Relaxed point defects in Cs2NaBiO3 (P213)

Each is one defect in a periodic cell, named by the atoms that it adds and removes. Nearby atoms may have rearranged, and its site needn't be the most stable one. Unless it was free, the lattice is the bulk crystal's, which may come from another functional.

One O vacancy (Bi8Cs16Na8O23, charge +2), loosely relaxed in r2SCAN:
55
Lattice="9.1666 9.1666 0 9.1666 0 -9.1666 0 9.1666 -9.1666" pbc="T T T"
Bi 11.725 11.381 -16.197
O 11.614 9.402 -16.108
O 15.809 13.959 -16.002
Bi 16.118 16.005 -15.958
O 6.984 7.13 -13.91
Cs 18.194 13.851 -13.878
Cs 9.229 8.978 -13.678
Cs 13.846 13.853 -13.68
O 11.479 15.788 -13.6
Cs 13.62 18.195 -13.645
O 11.445 6.68 -13.547
Cs 13.672 8.965 -13.498
Na 6.49 6.459 -11.878
O 13.921 11.484 -11.689
Bi 11.519 16.107 -11.563
Bi 11.528 6.905 -11.493
O 7.074 4.395 -11.352
O 11.181 8.94 -11.441
Bi 6.828 11.548 -11.361
Bi 15.968 11.514 -11.418
O 7.136 13.594 -11.353
O 4.404 6.894 -11.28
O 13.582 6.92 -11.247
Na 11.874 11 -11.004
Cs 4.665 9.104 -9.381
O 16.099 11.093 -9.382
Cs 13.775 13.686 -9.439
O 6.801 11.186 -9.325
Cs 4.842 13.732 -9.342
Cs 0.079 9.154 -9.21
Cs 13.672 9.17 -9.221
Cs 8.976 4.579 -9.134
Cs 9.167 13.713 -9.078
O 11.334 2.516 -8.954
Cs 9.317 9.33 -8.983
O 11.487 11.749 -8.973
Na 6.527 2.706 -7.434
Na 7.341 11.904 -7.297
O 8.989 16.094 -7.152
O 8.969 6.818 -7.149
O 11.731 9.375 -6.907
Bi 11.452 11.424 -6.933
Bi 6.95 6.766 -6.754
O 6.73 4.703 -6.731
O 9.408 11.484 -6.63
Na 1.875 7.241 -6.46
Na 11.024 7.325 -6.481
O 7.003 7.119 -4.721
Cs 9.253 9.182 -4.661
Cs 8.994 4.84 -4.604
Cs 4.62 4.653 -4.469
Na 6.493 6.48 -2.674
O 4.785 2.345 -2.503
O 11.236 8.989 -2.319
Na 2.731 1.876 -1.916

One Cs vacancy (Bi8Cs15Na8O24, charge -1), loosely relaxed in r2SCAN:
55
Lattice="9.1666 9.1666 0 9.1666 0 -9.1666 0 9.1666 -9.1666" pbc="T T T"
Cs 9.367 9.371 -18.136
O 16.005 13.965 -16.192
Bi 11.457 11.46 -16.045
Bi 16.141 16.006 -16.038
O 9.413 11.464 -15.7
O 6.916 7.129 -14.001
Cs 18.119 13.91 -13.905
Cs 9.175 9.1 -13.792
Cs 13.637 9.086 -13.573
Cs 13.598 18.126 -13.594
O 11.309 16.005 -13.535
Na 15.088 15.091 -12.414
Bi 11.524 6.93 -11.523
O 11.179 8.971 -11.515
O 13.964 11.308 -11.493
Bi 11.458 16.137 -11.492
O 7.126 4.329 -11.421
Bi 6.808 11.53 -11.403
Bi 16.006 11.458 -11.363
O 7.133 13.572 -11.409
O 4.331 6.918 -11.211
O 13.569 6.924 -11.208
Na 11.85 11.03 -11.032
O 6.822 11.179 -9.365
Cs 13.908 13.599 -9.381
O 16.142 11.2 -9.309
Cs 4.761 13.638 -9.253
Cs 9.097 4.546 -9.161
Cs 4.547 9.18 -9.236
Cs 13.74 9.231 -9.221
Cs 9.283 9.283 -9.053
Cs 9.116 13.743 -9.106
O 11.361 11.73 -8.993
O 11.458 2.635 -8.923
Na 7.368 2.742 -7.26
Na 7.305 11.852 -7.307
O 8.969 6.82 -7.159
O 9.027 16.141 -7.138
O 11.723 9.342 -6.971
Bi 11.379 11.381 -6.955
O 2.629 9.414 -6.875
O 6.601 4.769 -6.823
Bi 6.93 6.81 -6.806
O 9.342 11.364 -6.605
Na 11.026 7.303 -6.482
Na 1.909 7.368 -6.425
O 6.922 7.133 -4.763
Cs 9.082 4.766 -4.697
Cs 9.227 9.115 -4.595
Cs 4.628 4.632 -4.542
O 2.346 6.603 -4.398
Na 6.453 6.454 -2.714
O 4.767 2.351 -2.564
O 11.202 9.027 -2.197
Na 2.742 1.909 -1.799

One Na vacancy (Bi8Cs16Na7O24, charge -1), loosely relaxed in r2SCAN:
55
Lattice="9.1666 9.1666 0 9.1666 0 -9.1666 0 9.1666 -9.1666" pbc="T T T"
Cs 9.352 9.351 -18.149
Bi 16.179 15.999 -16.249
Bi 11.431 11.432 -16.07
O 15.841 13.963 -16.09
O 9.387 11.44 -15.739
O 16.038 16.525 -14.275
Cs 18.102 13.994 -13.905
Cs 9.179 9.094 -13.821
Cs 13.61 9.048 -13.61
O 11.409 15.842 -13.537
Cs 13.596 18.104 -13.508
Cs 14.242 14.243 -13.257
O 13.956 11.41 -11.654
Bi 11.511 6.925 -11.538
O 11.188 8.969 -11.499
O 16.522 13.219 -11.465
Bi 11.245 16.181 -11.503
Bi 6.793 11.515 -11.406
O 7.113 13.557 -11.433
Bi 15.992 11.246 -11.32
O 13.555 6.901 -11.227
Na 11.888 11.021 -11.041
O 13.219 16.035 -10.976
O 6.833 11.187 -9.365
Cs 13.986 13.594 -9.393
Cs 4.725 13.611 -9.287
Cs 9.089 4.516 -9.155
Cs 4.512 9.181 -9.243
Cs 13.639 9.185 -9.184
O 15.981 11.066 -9.248
Cs 9.151 13.642 -9.149
Cs 9.287 9.288 -9.045
O 11.432 11.688 -8.984
O 11.436 2.595 -8.948
Na 7.316 2.688 -7.258
Na 7.29 11.896 -7.316
O 9.082 15.981 -7.272
O 8.966 6.833 -7.149
O 11.682 9.344 -6.9
O 2.59 9.387 -6.896
Bi 11.392 11.391 -6.939
O 6.621 4.749 -6.83
Bi 6.925 6.795 -6.822
O 9.345 11.435 -6.645
Na 1.905 7.317 -6.482
Na 11.015 7.288 -6.438
O 6.902 7.112 -4.779
Cs 9.047 4.725 -4.724
Cs 9.183 9.154 -4.693
Cs 4.633 4.637 -4.532
O 2.335 6.627 -4.419
Na 6.458 6.459 -2.709
O 4.746 2.339 -2.54
O 11.068 9.086 -2.356
Na 2.685 1.911 -1.851

One Bi vacancy (Bi7Cs16Na8O24, charge -3), loosely relaxed in r2SCAN:
55
Lattice="9.1666 9.1666 0 9.1666 0 -9.1666 0 9.1666 -9.1666" pbc="T T T"
Cs 10.123 10.128 -17.372
Bi 16.206 15.843 -15.985
O 15.734 13.825 -15.92
O 8.692 11.295 -15.108
O 6.913 7.051 -13.958
Cs 9.26 9.048 -13.766
Cs 13.664 13.663 -13.831
Cs 13.468 9.01 -13.702
Cs 18.221 13.77 -13.729
O 11.578 15.739 -13.678
Cs 13.772 18.222 -13.728
Na 6.381 6.378 -11.955
O 13.825 11.573 -11.755
Bi 11.518 16.211 -11.661
Bi 6.991 11.518 -11.512
O 7.225 13.582 -11.508
O 16.214 13.537 -11.427
Bi 11.52 6.822 -11.343
O 11.249 8.894 -11.35
Bi 15.847 11.508 -11.295
O 13.542 16.072 -11.287
O 13.583 6.823 -11.111
Na 11.869 10.965 -10.977
O 11.291 3.22 -9.639
O 6.985 11.248 -9.439
Cs 4.567 9.255 -9.289
O 15.654 11.349 -9.252
Cs 4.635 13.471 -9.319
Cs 13.77 13.772 -9.273
Cs 13.744 9.109 -9.18
Cs 9.16 13.742 -9.23
Cs 9.048 4.578 -9.084
Cs 9.274 9.276 -9.059
O 11.343 11.753 -8.975
Na 7.359 11.875 -7.37
Na 7.049 2.799 -7.176
O 8.896 6.988 -7.086
O 3.216 8.681 -7.045
O 11.755 9.36 -6.992
O 9.08 15.643 -6.991
O 6.446 4.962 -6.886
Bi 11.396 11.396 -6.94
Bi 6.823 6.995 -6.815
O 9.362 11.343 -6.582
Na 10.968 7.358 -6.466
Na 1.989 7.035 -6.372
Cs 9.015 4.639 -4.859
O 6.827 7.225 -4.751
Cs 9.11 9.158 -4.594
Cs 4.662 4.662 -4.512
O 2.282 6.439 -4.207
O 4.958 2.286 -2.724
Na 6.452 6.451 -2.716
O 11.353 9.085 -2.689
Na 2.795 1.994 -2.123

One Bi vacancy (Bi7Cs16Na8O24, charge -2, atomic moments summing to 0.9 μB), loosely relaxed in r2SCAN:
55
Lattice="9.1666 9.1666 0 9.1666 0 -9.1666 0 9.1666 -9.1666" pbc="T T T"
Cs 10.153 10.242 -17.225
Bi 16.201 15.86 -15.987
O 15.722 13.846 -15.944
O 8.7 11.344 -15.161
O 6.917 7.064 -13.956
Cs 13.673 13.665 -13.829
Cs 18.205 13.782 -13.774
Cs 9.253 8.977 -13.73
Cs 13.5 9.011 -13.672
O 11.547 15.699 -13.654
Cs 13.743 18.205 -13.718
Na 6.374 6.373 -11.958
O 13.85 11.55 -11.782
Bi 11.508 16.195 -11.642
Bi 6.956 11.531 -11.482
O 7.211 13.587 -11.502
O 7.071 4.373 -11.424
Bi 11.53 6.855 -11.387
O 11.222 8.907 -11.378
O 4.372 6.906 -11.277
Bi 15.864 11.51 -11.3
O 13.583 6.84 -11.137
Na 11.892 10.969 -10.984
O 11.362 3.061 -9.547
O 6.955 11.235 -9.428
Cs 4.561 9.276 -9.319
O 15.669 11.342 -9.26
Cs 4.685 13.495 -9.326
Cs 13.781 13.746 -9.301
Cs 13.743 9.111 -9.177
Cs 9.16 13.741 -9.22
Cs 9.026 4.581 -9.089
Cs 9.281 9.287 -9.046
O 11.352 11.746 -8.983
Na 7.35 11.885 -7.36
Na 6.987 2.79 -7.195
O 8.916 6.949 -7.108
O 3.187 8.735 -7.017
O 11.751 9.352 -6.984
O 9.074 15.673 -6.995
O 6.454 4.942 -6.891
Bi 11.39 11.386 -6.949
Bi 6.858 6.965 -6.814
O 9.356 11.35 -6.589
Na 1.984 7.018 -6.415
Na 10.977 7.35 -6.441
Cs 9.001 4.692 -4.84
O 6.839 7.205 -4.756
Cs 9.11 9.162 -4.596
Cs 4.663 4.676 -4.516
O 2.283 6.474 -4.248
O 4.934 2.297 -2.722
Na 6.461 6.462 -2.71
O 11.346 9.066 -2.695
Na 2.788 1.954 -2.154

One interstitial O atom (Bi8Cs16Na8O25, charge -2), loosely relaxed in r2SCAN:
57
Lattice="9.1666 9.1666 0 9.1666 0 -9.1666 0 9.1666 -9.1666" pbc="T T T"
Cs 9.249 9.314 -18.234
Bi 11.381 11.356 -16.135
O 15.777 13.952 -15.977
Bi 16.088 15.994 -15.972
O 9.35 11.415 -15.749
O 6.953 7.15 -13.925
Cs 9.087 4.793 -13.81
Cs 13.784 13.804 -13.768
Cs 9.359 9.02 -13.71
O 11.528 15.843 -13.697
Cs 13.606 18.22 -13.671
Cs 13.505 8.906 -13.543
Na 6.45 6.437 -11.894
O 13.924 11.612 -11.776
Bi 11.505 16.084 -11.639
O 7.139 4.418 -11.353
O 13.581 6.839 -11.359
O 11.267 8.948 -11.377
Bi 6.78 11.491 -11.357
Bi 15.958 11.544 -11.394
O 7.206 13.519 -11.384
Bi 11.491 6.848 -11.324
O 4.376 6.895 -11.268
Na 11.98 10.989 -10.953
O 15.931 11.163 -9.366
Cs 4.476 9.206 -9.253
O 6.781 11.138 -9.318
Cs 13.903 13.61 -9.299
Cs 9.322 4.776 -9.068
Cs 13.549 8.952 -9.119
Cs 9.1 13.683 -9.109
O 11.339 2.445 -9.015
O 11.611 6.7 -9.038
Cs 9.422 9.196 -8.995
O 11.417 11.774 -8.965
Na 7.36 2.795 -7.401
Na 7.276 11.901 -7.308
O 8.943 16.019 -7.229
O 8.848 6.923 -7.007
O 2.503 9.315 -6.965
Na 11.148 7.196 -6.882
Bi 11.387 11.521 -6.906
O 6.573 4.771 -6.804
O 11.65 9.484 -6.766
Bi 6.819 6.827 -6.748
O 9.342 11.563 -6.604
Na 1.846 7.248 -6.526
Cs 9.006 4.745 -4.773
Cs 9.29 9.042 -4.786
O 6.839 7.107 -4.706
Cs 4.509 4.718 -4.466
O 2.278 6.622 -4.473
Na 6.472 6.383 -2.673
O 4.735 2.33 -2.538
O 11.201 8.961 -2.361
Na 2.674 1.873 -1.909
Cs 4.557 4.56 -0.088

One interstitial O atom (Bi8Cs16Na8O25, charge -1, atomic moments summing to 0.8 μB), loosely relaxed in r2SCAN:
57
Lattice="9.1666 9.1666 0 9.1666 0 -9.1666 0 9.1666 -9.1666" pbc="T T T"
Cs 9.276 9.264 -18.216
O 11.371 11.553 -18.146
Bi 11.382 11.33 -16.094
O 15.758 13.941 -15.99
Bi 16.117 15.975 -15.965
O 9.342 11.372 -15.746
O 6.941 7.13 -13.921
Cs 13.775 13.799 -13.767
Cs 18.159 13.855 -13.822
Cs 9.245 9.091 -13.696
O 11.52 15.835 -13.732
Cs 13.589 18.202 -13.676
Cs 13.639 9.051 -13.564
O 11.343 6.517 -13.453
Na 6.434 6.416 -11.892
O 13.956 11.572 -11.776
Bi 11.492 16.064 -11.669
O 11.271 9.045 -11.45
Bi 6.753 11.514 -11.367
Bi 15.986 11.529 -11.372
O 7.157 13.545 -11.394
O 7.157 4.405 -11.334
Bi 11.611 6.998 -11.335
O 13.675 7.003 -11.33
O 13.525 16.035 -11.286
Na 11.971 11.071 -10.971
O 15.931 11.143 -9.345
O 6.756 11.152 -9.335
Cs 13.909 13.625 -9.298
O 11.468 6.706 -9.174
Cs 4.463 9.177 -9.245
Cs 9.258 4.679 -9.095
Cs 13.642 9.131 -9.102
Cs 9.112 13.688 -9.116
Cs 9.368 9.247 -9.023
O 11.446 11.788 -8.956
Na 7.334 2.747 -7.36
Na 7.266 11.893 -7.326
O 8.987 15.967 -7.151
O 8.862 6.897 -7.056
Na 11.105 7.224 -6.918
O 2.521 9.284 -6.861
Bi 11.381 11.498 -6.905
O 6.579 4.75 -6.799
Bi 6.832 6.806 -6.784
O 11.666 9.456 -6.832
O 9.332 11.512 -6.646
Na 1.826 7.252 -6.365
Cs 9.011 4.741 -4.793
Cs 9.284 9.03 -4.798
O 6.834 7.123 -4.747
Cs 4.599 4.698 -4.448
Na 6.541 6.451 -2.682
O 4.712 2.366 -2.548
O 11.194 8.941 -2.375
Na 2.669 1.839 -1.899
Cs 4.596 4.518 -0.119

One interstitial Cs atom (Bi8Cs17Na8O24, charge +1), loosely relaxed in r2SCAN:
57
Lattice="9.1666 9.1666 0 9.1666 0 -9.1666 0 9.1666 -9.1666" pbc="T T T"
Cs 9.38 9.546 -17.95
O 11.537 11.765 -18.008
Bi 11.458 11.476 -15.963
O 15.802 13.963 -15.984
O 11.695 9.423 -15.936
Bi 16.079 16.012 -15.949
O 9.403 11.567 -15.704
O 6.916 7.139 -13.902
Cs 18.092 13.866 -13.888
Cs 9.206 9.142 -13.757
Cs 13.682 9.098 -13.592
Cs 13.843 13.838 -13.624
Cs 13.582 18.162 -13.609
O 11.523 15.884 -13.486
Na 6.461 6.499 -11.817
Bi 11.655 6.875 -11.574
O 11.281 8.904 -11.56
O 13.94 11.528 -11.607
O 7.125 4.432 -11.388
O 13.731 6.874 -11.437
Bi 6.761 11.601 -11.409
Bi 11.533 16.154 -11.435
O 7.18 13.637 -11.323
Na 11.841 10.993 -11.156
Bi 15.966 11.572 -11.198
O 4.411 6.966 -11.122
O 6.738 11.193 -9.386
Cs 13.765 13.615 -9.267
Cs 4.723 13.676 -9.271
Cs 9.235 4.506 -9.158
Cs 13.596 9.253 -9.212
Cs 9.169 9.148 -9.138
Cs 4.55 9.187 -9.062
O 15.907 11.44 -9.128
O 11.287 11.573 -9.127
Cs 9.124 13.633 -9.025
Na 7.179 11.873 -7.331
O 8.944 16.085 -7.171
Na 7.287 2.977 -7.052
O 8.9 6.474 -7.058
O 11.516 9.163 -7.091
Bi 11.257 11.21 -7.099
O 9.228 11.328 -6.743
Bi 6.922 6.728 -6.546
Na 10.904 7.17 -6.408
Na 1.832 7.345 -6.422
O 6.365 4.791 -6.01
Cs 3.841 4.118 -4.758
O 7.154 7.357 -4.584
Cs 9.338 9.264 -4.568
Cs 9.216 4.677 -4.545
O 2.312 6.516 -4.434
Na 6.017 5.643 -3.681
O 4.72 2.523 -2.58
O 11.196 9.024 -2.193
Na 2.79 1.872 -1.715
Cs 7.325 7.335 -1.704

One interstitial Na atom (Bi8Cs16Na9O24, charge +1), loosely relaxed in r2SCAN:
57
Lattice="9.1666 9.1666 0 9.1666 0 -9.1666 0 9.1666 -9.1666" pbc="T T T"
Cs 9.327 9.29 -18.176
Bi 11.397 11.372 -16.089
O 15.721 14.005 -15.882
Bi 16.106 16.033 -15.879
O 9.357 11.284 -15.782
Cs 18.17 13.887 -13.895
O 7.009 7.202 -13.841
Cs 9.314 9.056 -13.658
Cs 13.73 13.718 -13.614
Cs 13.601 18.175 -13.567
O 11.486 15.637 -13.359
Na 6.424 6.427 -11.861
Bi 11.719 6.657 -11.579
O 13.84 11.269 -11.634
O 7.189 13.59 -11.576
Bi 6.675 11.608 -11.453
O 16.129 13.473 -11.509
O 13.742 6.998 -11.37
Bi 15.89 11.429 -11.421
Bi 11.542 16.15 -11.369
O 4.424 6.949 -11.1
O 11.046 8.512 -10.885
Na 11.824 10.669 -10.927
O 16.031 11.156 -9.376
O 6.592 11.465 -9.375
Cs 9.1 4.36 -9.28
Cs 13.845 13.525 -9.332
Cs 13.932 9.108 -9.223
Cs 4.514 9.249 -9.177
Cs 4.709 13.688 -9.245
Cs 9.055 13.773 -9.163
Cs 8.746 9.644 -9.128
O 11.44 2.518 -8.966
O 11.189 11.618 -9.05
Na 10.868 7.786 -8.716
O 9.239 6.775 -7.467
Na 7.346 2.661 -7.319
Na 7.194 11.999 -7.265
O 11.589 9.155 -7.091
O 8.97 15.975 -7.099
O 6.79 4.777 -6.983
Bi 7.194 6.796 -6.995
Bi 11.274 11.221 -7.033
O 2.638 9.346 -6.905
O 9.229 11.28 -6.66
Na 1.86 7.33 -6.517
Na 10.896 7.285 -6.075
O 7.231 7.119 -4.953
Cs 4.71 4.663 -4.786
Cs 9.105 4.589 -4.735
Cs 4.581 8.961 -4.579
O 2.391 6.815 -4.452
Cs 9.164 9.261 -4.478
Na 6.591 6.461 -2.912
O 4.669 2.541 -2.736
O 11.258 9.028 -2.376
Na 2.733 1.926 -1.879

One interstitial Bi atom (Bi9Cs16Na8O24, charge +3), loosely relaxed in r2SCAN:
57
Lattice="9.1666 9.1666 0 9.1666 0 -9.1666 0 9.1666 -9.1666" pbc="T T T"
Cs 9.327 9.378 -18.181
O 11.284 11.452 -18.049
O 15.72 14.829 -17.417
Bi 11.327 11.346 -15.971
Bi 16.4 16.398 -15.974
O 11.702 9.336 -15.799
O 9.308 11.309 -15.556
O 15.932 15.653 -14.156
Cs 13.706 13.723 -13.651
Cs 18.256 13.785 -13.739
Cs 13.47 18.077 -13.695
Cs 9.43 9.153 -13.57
Cs 13.782 9.281 -13.588
O 11.533 15.743 -13.556
Na 6.407 6.363 -11.928
O 13.932 11.619 -11.535
Bi 11.517 16.105 -11.522
O 7.222 4.389 -11.435
Bi 11.854 6.892 -11.351
O 11.462 8.876 -11.315
Bi 6.588 11.754 -11.328
O 7.055 13.928 -11.256
O 4.4 6.929 -11.229
Bi 15.973 11.541 -11.216
O 14.061 6.842 -11.005
Na 11.916 11.01 -10.975
O 6.444 11.343 -9.358
Cs 13.847 13.654 -9.267
Cs 9.19 4.451 -9.226
Cs 13.313 4.244 -9.141
O 15.985 11.451 -9.143
Cs 4.447 9.073 -9.046
Cs 9.115 9.179 -8.98
Cs 9.613 13.783 -9.048
Cs 13.679 9.44 -8.943
O 11.467 11.655 -8.934
Na 7.2 12.343 -7.589
O 8.939 6.455 -7.167
Na 7.316 2.885 -7.051
O 11.344 9.223 -6.98
Bi 6.908 6.649 -6.859
Bi 11.148 11.265 -6.933
O 9.098 11.554 -6.866
O 9.188 15.836 -6.878
Na 10.852 7.181 -6.392
Na 2.06 7.259 -6.236
O 6.494 4.773 -6.014
O 6.919 7.605 -5.036
Cs 3.992 4.145 -4.88
Cs 9.196 4.668 -4.632
Cs 9.118 9.256 -4.571
O 2.721 6.63 -4.195
Na 6.083 5.957 -3.901
O 4.597 2.682 -2.554
O 11.227 8.978 -2.393
Na 2.685 1.793 -1.818
Bi 6.79 6.523 -1.032

One interstitial Bi atom (Bi9Cs16Na8O24, charge +2, atomic moments summing to 0.7 μB), loosely relaxed in r2SCAN:
57
Lattice="9.1666 9.1666 0 9.1666 0 -9.1666 0 9.1666 -9.1666" pbc="T T T"
Cs 9.225 9.253 -18.184
O 11.177 11.354 -18.039
Bi 11.251 11.215 -15.964
Bi 16.267 16.221 -15.982
O 9.244 11.179 -15.511
O 15.902 15.784 -14.031
Cs 13.794 13.735 -13.741
Cs 18.191 13.85 -13.743
Cs 13.784 9.309 -13.621
O 11.623 15.711 -13.62
Cs 13.531 18.125 -13.626
Cs 9.272 8.963 -13.547
O 11.382 6.502 -13.286
Na 6.383 6.388 -11.842
O 13.921 11.663 -11.56
Bi 11.501 16.054 -11.586
O 7.198 4.425 -11.352
Bi 11.894 6.954 -11.367
O 11.422 8.936 -11.366
Bi 6.62 11.732 -11.338
O 4.361 6.914 -11.173
Bi 15.951 11.58 -11.183
O 6.859 13.91 -11.238
Na 11.885 11.068 -11.03
O 6.658 11.221 -9.375
Cs 9.275 4.446 -9.294
Cs 13.794 13.681 -9.263
Cs 4.481 9.035 -9.075
O 15.913 11.473 -9.113
Cs 9.46 13.899 -9.072
Cs 9.258 9.312 -8.966
Cs 13.652 9.514 -8.978
O 11.422 11.692 -8.968
Cs 4.196 13.105 -8.97
O 6.643 14.45 -7.935
Na 7.287 12.234 -7.545
O 9.121 6.428 -7.204
Na 7.311 2.883 -7.041
Bi 7.068 6.609 -7.045
Bi 11.269 11.472 -6.92
O 9.123 15.943 -6.876
O 11.492 9.425 -6.821
O 2.561 9.23 -6.677
O 9.224 11.65 -6.739
Na 10.954 7.318 -6.405
Na 1.985 7.206 -6.209
O 6.644 4.851 -5.992
O 6.95 7.825 -5.397
Cs 9.315 4.61 -4.724
Cs 4.186 4.374 -4.562
Cs 9.144 9.395 -4.604
Na 6.525 6.234 -3.963
O 4.861 6.979 -2.526
O 4.594 2.467 -2.409
O 11.16 8.91 -2.427
Na 2.598 1.701 -1.798
Bi 6.28 6.415 -0.905

O in place of one Cs atom (Bi8Cs15Na8O25, charge +1), loosely relaxed in r2SCAN:
56
Lattice="9.1666 9.1666 0 9.1666 0 -9.1666 0 9.1666 -9.1666" pbc="T T T"
Cs 9.346 9.337 -18.141
O 18.118 16.18 -16.256
O 15.976 13.944 -16.224
Bi 11.434 11.443 -16.083
Bi 16.068 15.976 -16.041
O 9.402 11.408 -15.716
O 15.941 16.204 -14.009
Cs 18.189 13.978 -13.937
Cs 9.103 9.071 -13.758
Cs 13.616 9.111 -13.662
O 11.357 15.989 -13.552
Cs 13.647 18.152 -13.573
Na 14.79 14.749 -12.609
O 13.335 12.584 -12.187
Bi 11.561 7.033 -11.585
O 11.276 9.079 -11.555
O 13.942 11.435 -11.594
O 7.224 4.346 -11.48
Bi 11.487 16.13 -11.52
Bi 16.168 11.515 -11.416
Bi 6.827 11.567 -11.436
O 7.154 13.606 -11.438
O 11.206 18.173 -11.341
O 4.346 6.892 -11.214
O 13.588 6.961 -11.22
Na 11.719 11.22 -11.144
O 6.91 11.197 -9.407
O 16.107 11.25 -9.396
Cs 4.633 9.179 -9.276
Cs 13.674 9.278 -9.254
Cs 4.745 13.661 -9.302
Cs 13.933 13.687 -9.325
Cs 9.152 4.689 -9.151
Cs 9.334 9.311 -9.078
Cs 9.142 13.744 -9.129
O 11.449 11.739 -9
O 11.408 2.678 -8.947
Na 7.393 2.776 -7.325
Na 7.319 11.842 -7.332
O 9.002 6.892 -7.126
O 2.65 9.413 -6.975
Bi 11.421 11.411 -6.957
O 11.754 9.372 -6.943
O 6.671 4.806 -6.837
Bi 6.96 6.856 -6.815
O 9.38 11.433 -6.631
Na 11.084 7.312 -6.497
Na 1.878 7.397 -6.487
O 6.919 7.193 -4.78
Cs 9.105 4.759 -4.699
Cs 4.637 4.666 -4.562
Cs 9.258 9.142 -4.649
O 2.379 6.701 -4.458
Na 6.464 6.493 -2.741
O 4.778 2.379 -2.53
Na 2.745 1.904 -1.805

O in place of one Cs atom (Bi8Cs15Na8O25, charge -1), loosely relaxed in r2SCAN:
56
Lattice="9.1666 9.1666 0 9.1666 0 -9.1666 0 9.1666 -9.1666" pbc="T T T"
Cs 9.143 9.21 -18.228
O 11.65 12.049 -17.66
O 16.009 13.994 -16.165
O 18.149 16.189 -16.239
Bi 16.089 16.04 -16.026
Bi 11.212 11.136 -15.889
O 9.191 11.085 -15.794
O 11.762 11.758 -14.066
O 15.983 16.331 -13.994
Cs 18.14 13.935 -13.907
Cs 9.081 8.978 -13.604
Cs 13.737 9.169 -13.588
Cs 13.593 18.255 -13.536
Na 15.007 15.061 -12.457
Na 11.87 11.205 -11.69
Bi 11.613 6.945 -11.535
O 11.301 8.986 -11.547
O 14.066 11.419 -11.514
O 7.2 4.447 -11.42
Bi 6.791 11.59 -11.379
Bi 16.095 11.571 -11.403
O 7.222 13.61 -11.385
Bi 11.469 16.248 -11.424
O 13.662 6.925 -11.294
O 4.34 6.941 -11.182
O 2.112 9.135 -11.151
Cs 13.646 9.384 -9.374
O 6.918 11.206 -9.354
O 16.226 11.284 -9.355
Cs 13.919 13.608 -9.425
Cs 4.752 9.103 -9.226
Cs 4.835 13.768 -9.194
Cs 9.11 4.6 -9.127
Cs 9.412 9.361 -9.121
O 11.419 11.728 -9.136
Cs 9.153 13.762 -9.102
Na 7.264 2.742 -7.273
Na 7.346 11.887 -7.294
O 9.089 6.835 -7.191
Bi 11.456 11.496 -7.073
O 2.741 9.249 -6.99
O 11.793 9.458 -6.949
Bi 7.064 6.842 -6.762
O 6.743 4.797 -6.725
O 9.426 11.492 -6.676
Na 11.098 7.411 -6.466
Na 1.88 7.296 -6.409
Cs 9.288 4.763 -4.677
O 7.127 7.239 -4.737
Cs 9.328 9.288 -4.59
Cs 4.672 4.662 -4.513
O 2.347 6.567 -4.4
O 11.311 7.077 -4.302
Na 6.56 6.481 -2.752
O 4.728 2.492 -2.388
Na 2.797 1.985 -1.45

O in place of one Cs atom (Bi8Cs15Na8O25, charge -3), loosely relaxed in r2SCAN:
56
Lattice="9.1666 9.1666 0 9.1666 0 -9.1666 0 9.1666 -9.1666" pbc="T T T"
O 18.131 16.013 -16.154
Bi 11.548 11.444 -16.132
O 15.785 13.735 -16.004
Bi 16.041 16.074 -15.998
O 9.521 11.489 -15.778
Cs 8.925 9.102 -13.956
Cs 18.105 13.932 -13.98
O 15.972 16.045 -13.907
Cs 13.845 13.827 -13.83
Cs 13.8 18.253 -13.749
Cs 13.628 9.122 -13.608
O 11.474 15.743 -13.561
Na 6.357 6.39 -11.855
O 13.962 11.566 -11.813
Bi 11.53 6.963 -11.6
O 11.188 9.006 -11.572
Bi 6.857 11.599 -11.491
Bi 16.019 11.556 -11.524
Bi 11.494 16.199 -11.533
O 7.197 4.424 -11.429
O 7.198 13.645 -11.433
O 13.571 6.957 -11.252
O 4.35 6.873 -11.096
Na 12.013 10.971 -10.978
O 6.955 11.147 -9.475
O 16.008 11.276 -9.503
Cs 4.531 9.284 -9.324
Cs 4.822 13.701 -9.255
Cs 13.966 13.571 -9.247
Cs 9.396 9.32 -9.107
O 11.591 2.722 -8.985
Cs 13.93 9.22 -9.002
O 11.439 11.758 -8.987
Cs 9.057 13.812 -8.989
Cs 8.881 4.391 -8.873
Na 7.913 1.288 -7.766
Na 7.298 11.744 -7.353
O 9.017 6.97 -7.113
O 2.813 9.417 -6.952
O 11.686 9.379 -6.952
O 6.462 5.222 -6.919
Bi 11.423 11.422 -6.946
Bi 6.985 7.192 -6.757
O 15.77 9.105 -6.719
O 9.381 11.411 -6.662
Na 1.831 7.492 -6.499
Na 11.074 7.343 -6.418
Cs 8.964 4.739 -4.854
O 7.024 7.312 -4.68
Cs 4.699 4.725 -4.615
Cs 9.316 9.243 -4.58
O 2.43 6.679 -4.484
Na 6.494 6.545 -2.673
O 4.802 2.46 -2.551
O 11.377 9.084 -2.521
Na 2.726 1.952 -1.858
